Relaxed structures: Im-3m W(110) on Fm-3m DyH2(111)

8 cells of W(110) on 5 of DyH2(111), with [001] along [1-21]; the film is strained by +2.3% and +0.2% in the plane and −0.8% along its normal. The learned potential PET-MAD placed the film on the substrate, for up to three pairs of terminations. DFT then relaxed up to 6 Å on each side of the interface, with the rest of the substrate held and the rest of the film rigid, and the same atoms of each slab alone.

The interface (Dy20H40W48), relaxed in r2SCAN+rVV10:
108
Lattice="0 6.3298 0 -9.1363 -3.1649 0 0 0 38.4" pbc="T T F"
H -5.488 -1.051 7.385
H -7.315 2.114 7.385
H -3.661 2.114 7.385
H -0.006 2.114 7.385
H -1.833 5.279 7.385
Dy -7.316 -0.003 8.316
Dy -3.662 -0.003 8.316
Dy -5.489 3.162 8.316
Dy -1.835 3.162 8.316
Dy -0.007 6.326 8.316
H -7.321 -2.113 8.996
H -5.493 1.052 8.996
H -1.839 1.052 8.996
H -3.666 4.217 8.996
H -0.012 4.217 8.996
H -7.317 -0.001 10.505
H -3.663 -0.001 10.505
H -0.009 -0.001 10.505
H -5.49 3.164 10.505
H -1.836 3.164 10.505
Dy -7.316 -2.113 11.284
Dy -5.489 1.051 11.284
Dy -1.834 1.052 11.284
Dy -3.661 4.216 11.284
Dy -0.007 4.216 11.284
H -5.49 -1.056 12.031
H -7.317 2.109 12.031
H -3.663 2.109 12.031
H -0.008 2.109 12.031
H -1.835 5.274 12.031
H -7.306 -2.122 13.525
H -5.482 1.04 13.519
H -1.821 1.058 13.514
H -3.66 4.21 13.524
H -0.009 4.225 13.515
Dy -7.304 2.071 14.236
Dy -3.659 2.073 14.235
Dy -0.018 2.13 14.247
Dy -1.813 5.294 14.249
Dy -5.483 -1.046 14.254
H -7.315 -0.004 15.029
H -3.65 -0.001 15.028
H -5.481 3.149 15.004
H -9.123 3.162 14.979
H -1.841 3.162 14.98
H -7.294 -2.102 16.435
H -3.659 4.231 16.425
H -7.295 1.986 16.481
H -3.659 1.988 16.481
H -0.081 2.179 16.471
H -1.74 5.346 16.471
H -5.478 -0.917 16.554
Dy -9.083 3.176 17.235
Dy -1.874 3.181 17.233
Dy -7.325 -0.022 17.3
Dy -3.633 -0.017 17.302
Dy -5.477 3.129 17.254
H -5.476 1.068 18.038
H -1.585 1.144 18.126
H -0.231 4.306 18.115
W -5.462 1.145 19.93
W -0.954 1.178 19.91
W -0.826 4.342 19.907
W -7.692 2.772 19.985
W -3.227 2.769 19.988
W -5.458 4.356 19.986
W -7.765 -0.517 20.105
W -3.149 -0.519 20.106
W -7.758 -2.025 22.18
W -5.459 -0.441 22.182
W -7.742 1.152 22.17
W -3.178 1.151 22.17
W -5.459 2.726 22.173
W -0.901 2.731 22.17
W -3.16 4.303 22.18
W -0.878 5.895 22.167
W -7.744 -0.437 24.387
W -3.174 -0.436 24.387
W -5.46 1.144 24.388
W -0.889 1.145 24.38
W -7.741 2.723 24.391
W -3.178 2.722 24.392
W -5.46 4.309 24.379
W -0.894 4.31 24.381
W -7.744 -2.021 26.599
W -5.46 -0.438 26.599
W -7.744 1.144 26.599
W -3.176 1.144 26.599
W -5.46 2.727 26.599
W -0.892 2.727 26.599
W -3.176 4.309 26.599
W -0.892 5.892 26.599
W -7.744 -0.44 28.81
W -3.176 -0.44 28.81
W -5.46 1.143 28.81
W -0.892 1.143 28.81
W -7.744 2.725 28.81
W -3.176 2.725 28.81
W -5.46 4.308 28.81
W -0.892 4.308 28.81
W -7.747 -2.022 30.939
W -5.463 -0.44 30.939
W -7.747 1.143 30.939
W -3.179 1.143 30.939
W -5.463 2.725 30.939
W -0.895 2.725 30.939
W -3.179 4.308 30.939
W -0.895 5.89 30.939

The strained slab of Im-3m W(110) alone (W48), relaxed in r2SCAN+rVV10:
48
Lattice="0 6.3298 0 -9.1363 -3.1649 0 0 0 24" pbc="T T F"
W -7.739 -0.45 6.551
W -3.171 -0.45 6.551
W -5.455 1.133 6.551
W -0.886 1.133 6.551
W -7.738 2.715 6.551
W -3.17 2.715 6.551
W -5.454 4.298 6.551
W -0.886 4.298 6.55
W -7.739 -2.032 8.675
W -5.455 -0.449 8.675
W -7.739 1.133 8.675
W -3.171 1.133 8.675
W -5.455 2.716 8.675
W -0.887 2.716 8.675
W -3.171 4.298 8.675
W -0.887 5.88 8.675
W -7.739 -0.449 10.899
W -3.171 -0.449 10.899
W -5.455 1.133 10.899
W -0.887 1.133 10.899
W -7.739 2.716 10.899
W -3.171 2.716 10.899
W -5.455 4.298 10.899
W -0.887 4.298 10.899
W -7.739 -2.031 13.111
W -5.455 -0.449 13.111
W -7.739 1.134 13.111
W -3.171 1.134 13.111
W -5.455 2.716 13.111
W -0.886 2.716 13.111
W -3.171 4.298 13.111
W -0.886 5.881 13.111
W -7.739 -0.45 15.322
W -3.171 -0.45 15.322
W -5.455 1.132 15.322
W -0.887 1.132 15.322
W -7.739 2.714 15.322
W -3.171 2.715 15.322
W -5.455 4.297 15.322
W -0.887 4.297 15.322
W -7.742 -2.033 17.45
W -5.458 -0.45 17.45
W -7.742 1.132 17.45
W -3.174 1.132 17.45
W -5.458 2.714 17.45
W -0.889 2.714 17.45
W -3.174 4.297 17.45
W -0.889 5.879 17.45
